Relaxed crystal structures

NaCu3HfS4 (P-43m), relaxed in PBE:
{"group": "P-43m", "cell": {"a": 5.779}, "sites": [["Hf", "1a", 0, 0, 0], ["Na", "1b", 0.5, 0.5, 0.5], ["Cu", "3d", 0.5, 0, 0], ["S", "4e", 0.2363, 0.2363, 0.2363]]}

LiCuAl2S4 (I-4), relaxed in PBE:
{"group": "I-4", "cell": {"a": 5.434, "c": 10.477}, "sites": [["Cu", "2a", 0, 0, 0], ["Al", "2b", 0, 0, 0.5], ["Al", "2c", 0, 0.5, 0.25], ["Li", "2d", 0, 0.5, 0.75], ["S", "8g", 0.2445, 0.2649, 0.1225]]}

LiCuAl2S4 (Pc), relaxed in PBE:
{"group": "Pn", "cell": {"a": 7.668, "b": 6.511, "c": 6.228, "beta": 90.15}, "sites": [["Al", "2a", 0.125, 0.8285, 0], ["Al", "2a", 0.3735, 0.3238, 0.0007], ["Cu", "2a", 0.6231, 0.838, 0.0047], ["Li", "2a", 0.8743, 0.3362, 0.0007], ["S", "2a", 0.1152, 0.829, 0.3667], ["S", "2a", 0.3762, 0.3139, 0.3675], ["S", "2a", 0.6331, 0.8425, 0.3767], ["S", "2a", 0.8706, 0.341, 0.392]]}

KCu2TaS4 (Ama2), relaxed in PBE:
{"group": "Ama2", "cell": {"a": 7.587, "b": 18.722, "c": 5.557}, "sites": [["Ta", "4b", 0.25, 0.1095, 0], ["Cu", "4a", 0, 0, -0.0179], ["Cu", "4b", 0.25, 0.1044, 0.4998], ["K", "4b", 0.25, 0.8204, 0.245], ["S", "4b", 0.25, 0.0061, 0.2345], ["S", "4b", 0.25, 0.2062, 0.2525], ["S", "8c", 0.0038, 0.1051, 0.7561]]}

CuBe2AlS4 (Pc), relaxed in PBE:
{"group": "Pn", "cell": {"a": 7.193, "b": 6.199, "c": 5.928, "beta": 89.9}, "sites": [["Be", "2a", 0.125, 0.8241, 0], ["Be", "2a", 0.3743, 0.332, 0.0006], ["Cu", "2a", 0.6244, 0.836, 0.0089], ["Al", "2a", 0.8749, 0.3369, 0.0002], ["S", "2a", 0.1125, 0.8178, 0.3595], ["S", "2a", 0.388, 0.3226, 0.3599], ["S", "2a", 0.6364, 0.8483, 0.3938], ["S", "2a", 0.8618, 0.3445, 0.386]]}

Li4CuAlS4 (P21), relaxed in PBE:
{"group": "P2_1", "cell": {"a": 6.689, "b": 7.841, "c": 6.306, "beta": 91.02}, "sites": [["Al", "2a", 0.8282, 0.25, 0.6268], ["Cu", "2a", 0.3347, 0.0081, 0.6279], ["Li", "2a", 0.3366, 0.4851, 0.6462], ["Li", "2a", 0.8267, 0.7448, 0.6495], ["Li", "2a", 0.0244, -0.0099, -0.0292], ["Li", "2a", 0.5239, 0.2399, -0.0026], ["S", "2a", 0.8212, 0.2499, 0.2651], ["S", "2a", 0.1488, 0.2415, 0.7487], ["S", "2a", 0.6685, 0.014, 0.7478], ["S", "2a", 0.676, 0.4826, 0.7649]]}

Li4CuAlS4 (I-42m), relaxed in PBE:
{"group": "I-42m", "cell": {"a": 5.498, "c": 11.093}, "sites": [["Al", "2a", 0, 0, 0], ["Cu", "2b", 0, 0, 0.5], ["Li", "4d", 0, 0.5, 0.25], ["Li", "4e", 0, 0, 0.2626], ["S", "8i", 0.2385, 0.2385, 0.1203]]}

Li5AlS4 (I-42m), relaxed in PBE:
{"group": "I-42m", "cell": {"a": 5.559, "c": 11.272}, "sites": [["Al", "2a", 0, 0, 0], ["Li", "2b", 0, 0, 0.5], ["Li", "4d", 0, 0.5, 0.25], ["Li", "4e", 0, 0, 0.2604], ["S", "8i", 0.2316, 0.2316, 0.1241]]}

Li4CuAlS4 (P21/m), relaxed in PBE:
{"group": "P2_1/m", "cell": {"a": 6.839, "b": 7.633, "c": 6.29, "beta": 87.94}, "sites": [["Al", "2e", 0.8312, 0.25, 0.6279], ["Cu", "2e", 0.8332, 0.75, 0.6424], ["Li", "4f", 0.3351, 0.0177, 0.6406], ["Li", "2a", 0, 0, 0], ["Li", "2e", 0.5223, 0.25, 0.0305], ["S", "2e", 0.8307, 0.25, 0.2656], ["S", "2e", 0.1337, 0.25, 0.7567], ["S", "4f", 0.6698, 0.0082, 0.7541]]}
